Relaxed structures: In0.3125Ga0.6875As/In0.125Ga0.875As on GaAs(001)

Each layer is strained to the substrate's lattice, and an alloy is one quasirandom cell.

A superlattice of the two layers (As48Ga35In13), relaxed in r2SCAN:
96
Lattice="7.9917 0 0 0 7.9917 0 0 0 35.0328" pbc="T T T"
In 0.049 4.036 0.805
In 0.061 7.939 0.791
In 3.941 7.951 0.81
Ga 3.936 4.044 0.867
As 5.912 4.088 2.27
As 6.003 7.898 2.339
As 2.067 4.017 2.44
As 1.995 7.978 2.511
In 5.985 2.015 3.811
Ga 5.982 5.978 3.789
Ga 2.009 2.013 3.867
Ga 2.006 5.982 3.888
As 7.954 5.977 5.24
As 0.075 2.004 5.345
As 4.031 5.99 5.252
As 3.921 1.997 5.358
Ga 4.006 4.026 6.698
Ga 7.98 4.023 6.701
Ga 4.005 7.956 6.697
Ga 7.979 7.954 6.699
As 5.978 0.002 8.142
As 5.991 3.994 8.127
As 1.999 4.093 8.056
As 2.007 7.89 8.069
Ga 2.012 5.982 9.547
In 2.015 2.005 9.567
Ga 5.975 2.01 9.563
Ga 5.981 5.984 9.554
As 0.013 5.995 10.911
As 7.891 1.987 11.028
As 3.983 5.926 10.981
As 4.093 2.082 11.102
Ga 4.001 4.042 12.53
In 0.004 4.029 12.585
In 0.005 7.948 12.603
In 4 7.962 12.59
As 2.122 3.989 14.087
As 5.877 4.112 14.053
As 2.01 0.021 14.239
As 5.993 7.877 14.208
Ga 2.04 5.955 15.539
In 5.954 2.046 15.6
Ga 2.053 2.051 15.599
Ga 5.945 5.944 15.632
As 0.031 5.875 16.912
As 0.105 2.124 17.033
As 3.952 5.983 17.057
As 3.905 2.003 17.177
In 0.045 7.956 18.444
Ga 0.055 4.043 18.499
Ga 3.952 4.033 18.529
Ga 3.941 7.951 18.515
As 6.007 4.097 19.844
As 5.915 7.893 19.906
As 1.995 4.022 19.996
As 2.067 7.978 20.056
Ga 2.01 2.015 21.414
In 5.988 2.015 21.37
Ga 2.007 5.987 21.447
Ga 5.984 5.981 21.385
As 4.01 5.983 22.837
As 7.977 5.995 22.823
As 0.082 1.999 22.888
As 3.919 2.006 22.902
Ga 0.01 4.009 24.262
Ga 3.988 4.008 24.262
Ga 0.01 7.98 24.262
Ga 3.988 7.978 24.263
As 5.995 0.001 25.665
As 2.009 4.009 25.666
As 5.985 3.995 25.651
As 1.998 7.98 25.68
Ga 2.009 2.007 27.068
Ga 5.983 2.007 27.069
Ga 2.008 5.986 27.07
Ga 5.982 5.985 27.068
As 7.991 2.068 28.447
As 0.009 5.925 28.434
As 3.998 1.989 28.504
As 3.984 5.999 28.489
Ga 0.014 4.006 29.906
Ga 3.988 4.003 29.894
Ga 3.983 7.98 29.923
In 0.015 7.984 29.989
As 2.01 3.987 31.335
As 5.99 4.071 31.278
As 5.869 7.902 31.426
As 2.126 0.016 31.484
Ga 2.054 2.049 32.843
Ga 5.941 5.938 32.835
Ga 2.038 5.951 32.791
In 5.95 2.039 32.874
As 0.016 5.981 34.134
As 0.115 1.998 34.274
As 3.962 5.874 34.288
As 3.891 2.12 34.43
